Relaxed structures from a DFT study of these cases:
- MoO2Cl2 adsorbed on a full inhibitor layer of butylamine (bound by BuNH2 + OH* → C4H10N* + H2O; 3.6 per nm²) on amorphous Al2O3 with 7.2 OH per nm²
- the reaction O-H* + MoO2Cl2 → O-MoO2Cl* + HCl at a full inhibitor layer of butylamine (bound by BuNH2 + OH* → C4H10N* + H2O; 3.6 per nm²) on amorphous Al2O3 with 7.2 OH per nm²
- the reaction [C4H10N]* + MoO2Cl2 → Cl* + [C4H10N]MoO2Cl at a full inhibitor layer of butylamine (bound by BuNH2 + OH* → C4H10N* + H2O; 3.6 per nm²) on amorphous Al2O3 with 7.2 OH per nm²
- MoO2Cl2 adsorbed on a full inhibitor layer of butylamine (bound by BuNH2 + OH* → C4H10N* + H2O; 3.6 per nm²), less one molecule per cell, on amorphous Al2O3 with 7.2 OH per nm²
- the reaction O-H* + MoO2Cl2 → O-MoO2Cl* + HCl at a full inhibitor layer of butylamine (bound by BuNH2 + OH* → C4H10N* + H2O; 3.6 per nm²), less one molecule per cell, on amorphous Al2O3 with 7.2 OH per nm²
- the reaction [C4H10N]* + MoO2Cl2 → Cl* + [C4H10N]MoO2Cl* at a full inhibitor layer of butylamine (bound by BuNH2 + OH* → C4H10N* + H2O; 3.6 per nm²), less one molecule per cell, on amorphous Al2O3 with 7.2 OH per nm²

They can include metastable forms and reference structures, such as a clean host or a free molecule. Learned potentials proposed many of the starting structures, and made any amorphous part.

A slab (Al36C16Cl2H50MoN4O59), relaxed in r2SCAN+rVV10 with the first 52 atoms held:
168
Lattice="10.3634 0 0 -0.0736 10.699 0 0 0 30" pbc="T T F"
H 0.559 4.656 6
H 9.607 0.713 6.199
H 5.632 10.403 6.731
O 0.467 5.129 6.829
O 9.748 10.666 6.761
H 9.216 6.821 7.071
O 5.081 10.394 7.52
H 5.85 3.325 7.611
H 1.074 0.032 7.696
O 8.667 6.339 7.703
O 9.895 2.857 7.856
O 7.309 9.059 7.923
O 7.394 1.112 8.008
O 5.21 2.731 8.013
O 2.407 3.369 8.13
Al 9.449 4.684 8.081
Al 1.776 5.05 8.104
O 2.843 6.349 8.106
Al 8.641 10.293 8.097
O 1.708 0.529 8.281
Al 1.059 2.227 8.485
Al 5.694 1.061 8.626
O 7.882 4.029 8.639
O 9.609 8.793 8.656
Al 8.473 2.212 8.85
Al 5.698 9.097 8.78
Al 8.071 7.672 8.858
O 3.776 9.044 9.201
Al 3.864 3.176 9.336
O 0.419 4.942 9.326
O 9.387 0.712 9.424
Al 3.141 7.388 9.432
O 4.031 1.361 9.509
O 6.329 7.542 9.528
Al 2.936 10.63 9.5
O 5.972 10.427 9.972
Al 6.879 4.149 10.114
O 0.801 2.328 10.245
O 5.134 4.168 10.174
Al 10.305 8.272 10.16
O 1.593 7.613 10.329
O 9.011 7.104 10.36
O 7.605 2.534 10.503
O 2.728 4.054 10.619
Al 0.226 0.58 10.739
O 4.096 6.629 10.674
Al 0.954 4.024 10.781
O 1.936 10.629 10.955
O 7.274 5.504 11.122
Al 5.875 6.843 11.183
O 9.971 9.604 11.252
Al 4.009 4.947 11.604
Al 8.881 5.963 11.697
Al 5.94 10.107 11.667
O 10.093 4.623 11.935
Al 8.124 1.656 11.999
Al 1.973 7.219 12.094
O 9.858 1.35 12.242
O 6.345 8.385 12.172
O 7.346 0.188 12.378
O 5.271 5.908 12.591
Al 2.576 10.39 12.626
O 4.478 10.568 12.59
O 4.544 3.495 12.696
O 2.537 5.66 12.711
O 0.283 7.487 12.748
O 2.787 8.56 12.881
Al 10.07 9.18 12.905
O 2.353 1.417 13.191
O 7.527 2.716 13.382
O 8.656 5.961 13.471
O 0.926 10.2 13.524
Al 3.46 2.587 13.74
Al 0.556 1.203 13.834
Al 5.898 3.286 13.798
Al 9.917 4.576 13.784
Al 7.103 8.582 13.788
O 0.355 2.995 14.136
O 8.842 8.762 14.1
Al 4.963 0.07 14.338
Al 5.224 6.227 14.263
O 4.967 1.86 14.545
H 1.261 3.291 14.547
Al 2.405 5.455 14.625
O 0.648 5.629 14.627
O 6.61 7.183 14.728
Al 10.201 7.237 14.668
Al 2.782 8.423 14.696
O 6.465 9.998 14.736
O 9.255 0.94 14.83
O 2.691 3.731 14.761
O 6.101 4.725 14.849
O 3.674 6.802 14.842
Al 8.443 2.518 14.934
Al 7.714 5.689 15.006
O 3.602 9.905 15.092
O 8.745 4.188 15.207
O 1.213 8.092 15.369
Al 7.935 0.017 15.542
H 2.335 0.558 15.726
N 1.365 0.88 15.79
H 0.872 0.007 15.98
N 8.905 6.733 16.115
H 6.306 1.861 16.203
N 7.312 1.728 16.26
H 8.412 7.566 16.424
H 0.323 2.459 16.695
N 2.374 5.542 16.706
C 1.177 1.809 16.92
H 10.08 5.233 16.917
H 2.026 6.481 16.9
H 2.051 2.464 16.957
H 1.647 4.905 17.019
O 8.176 9.667 16.964
H 3.953 4.281 17.2
H 4.355 5.998 17.174
C 9.631 6.163 17.265
H 9.067 9.548 17.317
C 3.597 5.275 17.485
H 0.083 6.843 17.544
C 7.752 2.074 17.644
H 8.595 2.777 17.608
O 6.287 7.749 17.819
O 5.766 10.43 17.756
H 2.471 10.38 17.957
H 0.077 0.434 18.124
C 0.939 1.1 18.244
H 8.131 1.18 18.151
H 6.472 3.722 18.201
H 5.715 2.137 18.291
H 7.976 5.223 18.292
H 3.557 1.947 18.545
C 6.643 2.678 18.491
C 8.83 5.87 18.521
Mo 6.69 9.231 18.509
C 2.141 0.312 18.759
H 8.418 6.795 18.928
H 0.636 1.838 18.999
C 3.377 5.375 18.986
H 2.054 7.09 18.958
H 3.752 7.482 19.128
C 3.231 1.227 19.3
H 9.898 4.175 19.33
H 2.615 4.646 19.296
C 2.982 6.773 19.449
H 4.3 5.081 19.493
H 0.354 5.708 19.529
H 1.737 10.328 19.547
H 4.108 0.662 19.618
C 9.731 5.232 19.578
Cl 8.738 9.405 19.724
C 6.979 2.57 19.974
H 8.001 2.926 20.143
H 2.864 1.796 20.159
H 6.985 1.509 20.252
Cl 5.606 9.125 20.524
H 4.989 2.986 20.727
H 6.044 4.398 20.665
C 6.016 3.326 20.875
C 9.196 5.371 20.997
C 2.799 6.856 20.958
H 8.193 4.956 21.091
H 2.011 6.177 21.295
H 9.141 6.426 21.278
H 2.53 7.865 21.275
H 3.72 6.579 21.476
H 9.838 4.863 21.72
H 6.267 3.189 21.928

A slab (Al36C16Cl2H50MoN4O59), relaxed in r2SCAN+rVV10 with the first 52 atoms held:
168
Lattice="10.3634 0 0 -0.0736 10.699 0 0 0 30" pbc="T T F"
H 0.559 4.656 6
H 9.607 0.713 6.199
H 5.632 10.403 6.731
O 0.467 5.129 6.829
O 9.748 10.666 6.761
H 9.216 6.821 7.071
O 5.081 10.394 7.52
H 5.85 3.325 7.611
H 1.074 0.032 7.696
O 8.667 6.339 7.703
O 9.895 2.857 7.856
O 7.309 9.059 7.923
O 7.394 1.112 8.008
O 5.21 2.731 8.013
O 2.407 3.369 8.13
Al 9.449 4.684 8.081
Al 1.776 5.05 8.104
O 2.843 6.349 8.106
Al 8.641 10.293 8.097
O 1.708 0.529 8.281
Al 1.059 2.227 8.485
Al 5.694 1.061 8.626
O 7.882 4.029 8.639
O 9.609 8.793 8.656
Al 8.473 2.212 8.85
Al 5.698 9.097 8.78
Al 8.071 7.672 8.858
O 3.776 9.044 9.201
Al 3.864 3.176 9.336
O 0.419 4.942 9.326
O 9.387 0.712 9.424
Al 3.141 7.388 9.432
O 4.031 1.361 9.509
O 6.329 7.542 9.528
Al 2.936 10.63 9.5
O 5.972 10.427 9.972
Al 6.879 4.149 10.114
O 0.801 2.328 10.245
O 5.134 4.168 10.174
Al 10.305 8.272 10.16
O 1.593 7.613 10.329
O 9.011 7.104 10.36
O 7.605 2.534 10.503
O 2.728 4.054 10.619
Al 0.226 0.58 10.739
O 4.096 6.629 10.674
Al 0.954 4.024 10.781
O 1.936 10.629 10.955
O 7.274 5.504 11.122
Al 5.875 6.843 11.183
O 9.971 9.604 11.252
Al 4.009 4.947 11.604
Al 8.882 5.957 11.696
Al 5.937 10.11 11.665
O 10.097 4.621 11.938
Al 8.124 1.66 12.004
Al 1.976 7.222 12.096
O 9.858 1.353 12.244
O 6.344 8.39 12.167
O 7.338 0.195 12.386
O 5.275 5.903 12.589
Al 2.574 10.396 12.626
O 4.475 10.572 12.584
O 4.539 3.495 12.691
O 2.538 5.663 12.713
O 0.286 7.492 12.761
O 2.788 8.566 12.88
Al 10.068 9.184 12.907
O 2.355 1.42 13.203
O 7.527 2.728 13.383
O 8.664 5.95 13.471
O 0.925 10.205 13.524
Al 3.459 2.595 13.747
Al 0.553 1.207 13.843
Al 5.896 3.295 13.79
Al 9.926 4.573 13.792
Al 7.103 8.59 13.782
O 0.378 3.002 14.14
O 8.838 8.784 14.103
Al 4.966 0.075 14.327
Al 5.232 6.228 14.26
O 4.97 1.862 14.537
H 1.265 3.295 14.564
Al 2.417 5.465 14.633
O 0.658 5.628 14.64
O 6.623 7.18 14.708
Al 10.223 7.239 14.678
Al 2.794 8.428 14.695
O 6.458 9.993 14.745
O 9.247 0.96 14.831
O 2.728 3.749 14.785
O 6.107 4.727 14.849
O 3.684 6.812 14.833
Al 8.413 2.523 14.951
Al 7.724 5.692 15.004
O 3.611 9.912 15.092
O 8.751 4.186 15.225
O 1.23 8.098 15.376
Al 7.94 0.012 15.533
H 2.326 0.532 15.705
N 1.354 0.852 15.787
H 0.795 10.673 15.979
H 6.263 1.819 16.119
N 8.915 6.752 16.106
N 7.266 1.708 16.248
H 8.415 7.592 16.38
N 2.389 5.583 16.726
H 1.956 2.545 16.829
C 1.198 1.761 16.935
H 0.221 2.252 16.854
H 1.951 6.485 16.913
H 1.739 4.871 17.048
H 10.161 5.347 16.975
O 8.194 9.689 16.966
H 4.133 4.528 17.135
H 4.296 6.284 17.165
C 9.592 6.215 17.304
H 9.076 9.648 17.357
C 3.656 5.454 17.47
O 6.253 7.807 17.534
C 7.589 2.123 17.647
H 8.43 2.828 17.637
H 10.305 6.963 17.68
H 6.187 3.73 17.781
H 2.869 10.432 17.771
H 5.514 2.142 18.133
H 8.062 4.95 18.124
O 5.804 10.416 18.101
H 7.916 1.259 18.233
C 1.319 1.07 18.283
C 6.385 2.785 18.302
H 0.553 0.284 18.358
C 8.669 5.805 18.443
C 2.69 0.463 18.549
H 3.448 1.253 18.478
Mo 6.76 9.088 18.503
H 7.961 6.607 18.654
H 0.646 4.274 18.865
C 3.499 5.466 18.985
H 1.083 1.79 19.074
H 1.791 6.785 19.075
H 3.343 7.598 19.185
H 2.966 4.564 19.316
H 4.501 5.414 19.427
H 9.65 3.34 19.485
C 2.792 6.709 19.515
Cl 8.87 9.221 19.637
C 10.269 4.223 19.667
C 9.42 5.485 19.735
C 6.536 3.032 19.802
C 2.682 10.503 19.919
H 7.417 3.653 19.988
H 10.047 6.344 19.995
H 1.94 9.702 19.997
H 5.678 3.623 20.136
H 3.663 10.069 20.112
H 7.504 1.169 20.416
H 5.74 1.128 20.476
Cl 5.864 8.446 20.51
C 6.614 1.762 20.643
H 0.45 4.055 20.599
H 8.697 5.39 20.552
H 2.544 0.526 20.713
C 2.666 6.708 21.031
H 2.07 5.857 21.372
H 2.185 7.619 21.394
H 3.648 6.638 21.505
H 6.654 2.003 21.706

A slab (Al36C16H50N4O57), relaxed in r2SCAN+rVV10 with the first 52 atoms held:
163
Lattice="10.3634 0 0 -0.0736 10.699 0 0 0 30" pbc="T T F"
H 0.559 4.656 6
H 9.607 0.713 6.199
H 5.632 10.403 6.731
O 0.467 5.129 6.829
O 9.748 10.666 6.761
H 9.216 6.821 7.071
O 5.081 10.394 7.52
H 5.85 3.325 7.611
H 1.074 0.032 7.696
O 8.667 6.339 7.703
O 9.895 2.857 7.856
O 7.309 9.059 7.923
O 7.394 1.112 8.008
O 5.21 2.731 8.013
O 2.407 3.369 8.13
Al 9.449 4.684 8.081
Al 1.776 5.05 8.104
O 2.843 6.349 8.106
Al 8.641 10.293 8.097
O 1.708 0.529 8.281
Al 1.059 2.227 8.485
Al 5.694 1.061 8.626
O 7.882 4.029 8.639
O 9.609 8.793 8.656
Al 8.473 2.212 8.85
Al 5.698 9.097 8.78
Al 8.071 7.672 8.858
O 3.776 9.044 9.201
Al 3.864 3.176 9.336
O 0.419 4.942 9.326
O 9.387 0.712 9.424
Al 3.141 7.388 9.432
O 4.031 1.361 9.509
O 6.329 7.542 9.528
Al 2.936 10.63 9.5
O 5.972 10.427 9.972
Al 6.879 4.149 10.114
O 0.801 2.328 10.245
O 5.134 4.168 10.174
Al 10.305 8.272 10.16
O 1.593 7.613 10.329
O 9.011 7.104 10.36
O 7.605 2.534 10.503
O 2.728 4.054 10.619
Al 0.226 0.58 10.739
O 4.096 6.629 10.674
Al 0.954 4.024 10.781
O 1.936 10.629 10.955
O 7.274 5.504 11.122
Al 5.875 6.843 11.183
O 9.971 9.604 11.252
Al 4.009 4.947 11.604
Al 8.883 5.956 11.695
Al 5.941 10.106 11.665
O 10.096 4.622 11.939
Al 8.122 1.66 12.008
Al 1.98 7.224 12.093
O 9.86 1.361 12.23
O 6.341 8.385 12.177
O 7.342 0.191 12.377
O 5.272 5.901 12.589
Al 2.575 10.401 12.628
O 4.481 10.563 12.598
O 4.528 3.492 12.694
O 2.538 5.665 12.717
O 0.294 7.484 12.753
O 2.786 8.567 12.889
Al 10.076 9.178 12.901
O 2.354 1.419 13.212
O 7.509 2.727 13.385
O 8.656 5.943 13.471
O 0.923 10.208 13.526
Al 0.535 1.215 13.833
Al 3.459 2.589 13.759
Al 5.885 3.295 13.789
Al 9.917 4.564 13.795
Al 7.102 8.592 13.797
O 0.4 3.014 14.126
O 8.847 8.744 14.079
Al 4.996 0.061 14.338
Al 5.215 6.227 14.258
O 4.972 1.857 14.548
H 1.281 3.301 14.555
Al 2.4 5.464 14.623
O 0.642 5.628 14.644
O 6.598 7.183 14.727
Al 10.202 7.239 14.665
Al 2.784 8.432 14.7
O 9.242 0.982 14.771
O 2.743 3.756 14.798
O 6.503 10.001 14.767
O 6.093 4.726 14.851
O 3.669 6.805 14.851
Al 8.378 2.502 14.963
Al 7.711 5.686 14.994
O 3.637 9.895 15.112
O 8.736 4.172 15.226
O 1.212 8.099 15.38
Al 7.968 10.654 15.588
H 2.296 0.517 15.72
N 1.331 0.852 15.8
H 0.741 10.69 15.979
H 6.286 1.741 16.114
N 8.877 6.778 16.092
N 7.285 1.644 16.28
H 8.382 7.634 16.342
N 2.333 5.57 16.733
H 9.433 9.33 16.836
H 0.214 2.263 16.865
H 1.954 2.523 16.865
H 1.926 6.487 16.917
O 8.567 9.736 16.923
C 1.181 1.753 16.953
H 1.648 4.877 17.019
H 4.028 4.438 17.116
H 9.98 5.326 17.082
H 4.26 6.182 17.193
C 9.486 6.267 17.328
C 3.586 5.371 17.478
C 7.544 1.99 17.707
H 10.258 6.968 17.681
H 8.368 2.712 17.773
H 6.067 3.531 17.834
H 2.768 10.373 17.763
H 7.863 1.092 18.243
H 5.458 1.915 18.155
H 7.809 5.223 18.173
C 1.265 1.048 18.3
C 6.302 2.591 18.347
H 0.467 0.295 18.353
C 8.479 6.05 18.449
H 3.397 1.154 18.518
H 7.857 6.947 18.54
C 2.614 0.387 18.562
C 3.43 5.345 18.992
H 1.053 1.776 19.093
H 0.506 4.62 19.102
H 1.792 6.739 19.157
H 3.378 7.48 19.216
H 2.84 4.468 19.293
H 4.425 5.208 19.432
H 9.469 3.628 19.496
C 2.803 6.612 19.561
C 10.03 4.518 19.793
C 9.144 5.758 19.794
C 6.418 2.823 19.85
C 2.586 10.378 19.909
H 1.815 9.606 19.965
H 7.264 3.488 20.055
H 9.743 6.63 20.085
H 3.551 9.895 20.079
H 5.525 3.356 20.189
H 5.732 0.857 20.447
H 7.487 1.008 20.427
H 8.374 5.652 20.563
H 2.487 0.378 20.732
C 6.562 1.537 20.657
H 0.084 4.33 20.785
C 2.731 6.605 21.081
H 2.144 5.756 21.439
H 3.727 6.525 21.522
H 2.27 7.516 21.466
H 6.558 1.744 21.729

A slab (Al36C16H50N4O57), relaxed in r2SCAN+rVV10 with the first 52 atoms held:
163
Lattice="10.3634 0 0 -0.0736 10.699 0 0 0 30" pbc="T T F"
H 0.559 4.656 6
H 9.607 0.713 6.199
H 5.632 10.403 6.731
O 0.467 5.129 6.829
O 9.748 10.666 6.761
H 9.216 6.821 7.071
O 5.081 10.394 7.52
H 5.85 3.325 7.611
H 1.074 0.032 7.696
O 8.667 6.339 7.703
O 9.895 2.857 7.856
O 7.309 9.059 7.923
O 7.394 1.112 8.008
O 5.21 2.731 8.013
O 2.407 3.369 8.13
Al 9.449 4.684 8.081
Al 1.776 5.05 8.104
O 2.843 6.349 8.106
Al 8.641 10.293 8.097
O 1.708 0.529 8.281
Al 1.059 2.227 8.485
Al 5.694 1.061 8.626
O 7.882 4.029 8.639
O 9.609 8.793 8.656
Al 8.473 2.212 8.85
Al 5.698 9.097 8.78
Al 8.071 7.672 8.858
O 3.776 9.044 9.201
Al 3.864 3.176 9.336
O 0.419 4.942 9.326
O 9.387 0.712 9.424
Al 3.141 7.388 9.432
O 4.031 1.361 9.509
O 6.329 7.542 9.528
Al 2.936 10.63 9.5
O 5.972 10.427 9.972
Al 6.879 4.149 10.114
O 0.801 2.328 10.245
O 5.134 4.168 10.174
Al 10.305 8.272 10.16
O 1.593 7.613 10.329
O 9.011 7.104 10.36
O 7.605 2.534 10.503
O 2.728 4.054 10.619
Al 0.226 0.58 10.739
O 4.096 6.629 10.674
Al 0.954 4.024 10.781
O 1.936 10.629 10.955
O 7.274 5.504 11.122
Al 5.875 6.843 11.183
O 9.971 9.604 11.252
Al 4.009 4.947 11.604
Al 8.876 5.945 11.689
Al 5.939 10.121 11.664
O 10.107 4.634 11.936
Al 8.133 1.67 12.01
Al 1.969 7.243 12.111
O 9.87 1.363 12.226
O 6.333 8.389 12.162
O 7.342 0.207 12.37
O 5.282 5.898 12.584
Al 2.582 10.409 12.625
O 4.482 10.582 12.588
O 4.547 3.498 12.686
O 2.537 5.682 12.719
O 0.289 7.536 12.841
O 2.812 8.576 12.879
Al 10.051 9.226 12.924
O 2.382 1.425 13.214
O 7.521 2.729 13.388
O 8.677 5.951 13.46
O 0.937 10.22 13.524
Al 0.568 1.234 13.838
Al 3.484 2.599 13.759
Al 5.902 3.3 13.785
Al 9.947 4.566 13.794
Al 7.066 8.598 13.78
O 0.47 3.037 14.091
O 8.776 8.969 14.122
Al 5.003 0.088 14.328
Al 5.264 6.208 14.253
O 4.992 1.873 14.544
H 1.332 3.324 14.538
Al 2.453 5.475 14.634
O 0.69 5.604 14.665
Al -0.029 7.225 14.738
O 6.634 7.181 14.721
Al 2.862 8.431 14.684
O 6.468 9.995 14.732
O 9.292 1.026 14.753
O 2.815 3.778 14.812
O 6.142 4.727 14.85
O 3.729 6.801 14.829
Al 8.366 2.497 14.982
Al 7.764 5.703 14.988
O 3.662 9.909 15.115
O 8.772 4.168 15.214
O 1.331 8.077 15.406
Al 8.068 10.533 15.399
H 2.291 0.435 15.694
N 1.351 0.835 15.798
H 0.779 0.019 16.024
N 8.947 6.793 16.087
H 6.324 1.668 16.215
N 7.333 1.565 16.271
H 8.514 7.686 16.338
H 2.08 2.524 16.762
N 2.389 5.593 16.757
O 8.61 9.64 16.786
C 1.311 1.766 16.933
H 0.349 2.294 16.912
H 4.421 5.089 16.932
H 1.873 6.452 16.944
H 1.793 4.818 17.025
H 4.05 7.621 17.04
H 10.142 5.4 17.102
H 4.077 1.624 17.198
C 9.456 6.212 17.353
C 3.647 5.574 17.537
C 7.736 1.739 17.679
H 8.828 1.662 17.741
H 7.614 3.882 17.688
H 0.498 7.808 17.722
H 8.298 9.893 17.654
H 2.761 10.196 17.672
H 6.177 6.546 17.832
H 5.954 9.024 17.812
H 8.632 5.741 17.905
C 4.077 6.98 17.925
C 4.045 1.193 18.203
H 4.962 0.616 18.342
H 7.34 0.911 18.286
C 1.498 1.082 18.283
C 7.286 3.045 18.314
H 6.19 3.08 18.334
C 10.113 7.229 18.277
C 2.816 0.314 18.402
H 0.662 0.389 18.445
H 3.527 4.965 18.441
C 5.476 7.039 18.518
H 3.355 7.398 18.638
H 9.358 7.96 18.586
C 5.93 8.473 18.757
H 4.055 2.021 18.919
H 1.441 1.841 19.074
H 1.165 5.903 19.221
H 6.929 8.508 19.199
H 5.244 8.991 19.434
H 2.785 10.543 19.39
H 5.508 6.472 19.453
C 0.363 6.591 19.517
C 7.845 3.192 19.726
H 8.938 3.259 19.669
H 7.518 5.326 19.942
H 9.975 5.975 20.025
H 1.644 8.274 19.988
H 7.626 2.281 20.294
C 7.294 4.398 20.472
C 0.914 7.63 20.485
H 6.207 4.33 20.569
H 0.113 8.275 20.857
H 1.402 7.17 21.346
H 7.716 4.476 21.476

A slab (Al36C16H50N4O57), relaxed in r2SCAN+rVV10 with the first 52 atoms held:
163
Lattice="10.3634 0 0 -0.0736 10.699 0 0 0 30" pbc="T T F"
H 0.559 4.656 6
H 9.607 0.713 6.199
H 5.632 10.403 6.731
O 0.467 5.129 6.829
O 9.748 10.666 6.761
H 9.216 6.821 7.071
O 5.081 10.394 7.52
H 5.85 3.325 7.611
H 1.074 0.032 7.696
O 8.667 6.339 7.703
O 9.895 2.857 7.856
O 7.309 9.059 7.923
O 7.394 1.112 8.008
O 5.21 2.731 8.013
O 2.407 3.369 8.13
Al 9.449 4.684 8.081
Al 1.776 5.05 8.104
O 2.843 6.349 8.106
Al 8.641 10.293 8.097
O 1.708 0.529 8.281
Al 1.059 2.227 8.485
Al 5.694 1.061 8.626
O 7.882 4.029 8.639
O 9.609 8.793 8.656
Al 8.473 2.212 8.85
Al 5.698 9.097 8.78
Al 8.071 7.672 8.858
O 3.776 9.044 9.201
Al 3.864 3.176 9.336
O 0.419 4.942 9.326
O 9.387 0.712 9.424
Al 3.141 7.388 9.432
O 4.031 1.361 9.509
O 6.329 7.542 9.528
Al 2.936 10.63 9.5
O 5.972 10.427 9.972
Al 6.879 4.149 10.114
O 0.801 2.328 10.245
O 5.134 4.168 10.174
Al 10.305 8.272 10.16
O 1.593 7.613 10.329
O 9.011 7.104 10.36
O 7.605 2.534 10.503
O 2.728 4.054 10.619
Al 0.226 0.58 10.739
O 4.096 6.629 10.674
Al 0.954 4.024 10.781
O 1.936 10.629 10.955
O 7.274 5.504 11.122
Al 5.875 6.843 11.183
O 9.971 9.604 11.252
Al 4.009 4.947 11.604
Al 8.884 5.96 11.697
Al 5.942 10.105 11.665
O 10.094 4.622 11.939
Al 8.122 1.66 12.01
Al 1.975 7.222 12.092
O 9.86 1.364 12.231
O 6.343 8.382 12.176
O 7.345 0.189 12.377
O 5.273 5.899 12.588
Al 2.575 10.4 12.625
O 4.482 10.564 12.596
O 4.532 3.49 12.688
O 2.533 5.663 12.716
O 0.29 7.481 12.752
O 2.787 8.567 12.88
Al 10.078 9.173 12.902
O 2.359 1.417 13.211
O 7.504 2.721 13.389
O 8.66 5.953 13.475
O 0.921 10.21 13.52
Al 0.537 1.217 13.835
Al 3.462 2.59 13.755
Al 5.883 3.291 13.787
Al 9.922 4.562 13.795
Al 7.102 8.586 13.795
O 0.416 3.017 14.121
O 8.847 8.745 14.087
Al 4.997 0.062 14.335
Al 5.218 6.219 14.256
O 4.972 1.856 14.545
H 1.293 3.302 14.551
Al 2.4 5.467 14.625
O 0.64 5.627 14.655
O 6.595 7.18 14.73
Al 10.201 7.237 14.684
Al 2.791 8.425 14.688
O 9.242 0.994 14.779
O 2.761 3.763 14.796
O 6.099 4.723 14.849
O 3.671 6.796 14.842
O 6.5 9.996 14.76
Al 8.364 2.504 14.974
Al 7.715 5.687 14.991
O 3.644 9.884 15.108
O 8.741 4.172 15.214
O 1.22 8.102 15.364
Al 7.965 10.649 15.57
H 2.287 0.443 15.669
N 1.346 0.836 15.786
H 0.789 0.009 16
N 8.869 6.769 16.12
H 6.284 1.748 16.216
N 7.29 1.629 16.302
H 8.36 7.619 16.365
N 2.322 5.54 16.745
H 2.097 2.493 16.782
H 9.428 9.351 16.845
C 1.314 1.747 16.938
H 0.361 2.29 16.921
H 4.284 4.814 16.886
O 8.554 9.742 16.913
H 1.659 4.807 16.971
H 1.876 6.423 16.984
H 10.043 5.373 17.143
H 4.24 7.354 17.097
H 4.07 1.433 17.157
C 9.385 6.21 17.388
H 7.544 3.994 17.525
C 3.572 5.358 17.517
H 2.641 10.077 17.646
C 7.667 1.88 17.717
H 0.526 7.729 17.698
H 8.758 1.828 17.798
H 6.193 5.997 17.869
H 8.563 5.783 17.977
C 4.166 6.686 17.958
H 6.343 8.475 18.061
C 4.034 0.993 18.158
C 7.182 3.23 18.218
H 6.085 3.262 18.173
H 4.914 0.354 18.267
C 1.481 1.036 18.277
H 7.284 1.068 18.341
C 10.095 7.23 18.27
C 2.754 0.194 18.376
H 0.608 0.393 18.445
H 3.389 4.731 18.399
H 9.38 8.014 18.544
C 5.546 6.525 18.58
H 3.491 7.167 18.676
H 4.117 1.81 18.882
C 6.178 7.86 18.95
H 1.472 1.789 19.076
H 1.026 5.836 19.287
H 7.146 7.726 19.437
H 2.71 10.421 19.363
H 5.477 5.88 19.464
C 0.296 6.614 19.544
C 7.654 3.549 19.634
H 5.534 8.42 19.634
H 8.744 3.432 19.681
H 7.456 4.604 19.845
H 1.765 8.161 19.928
H 9.855 6.104 20.086
C 0.948 7.653 20.447
H 7.206 1.63 20.571
C 6.992 2.692 20.707
H 5.906 2.815 20.68
H 0.225 8.418 20.742
H 1.355 7.206 21.356
H 7.334 2.971 21.705
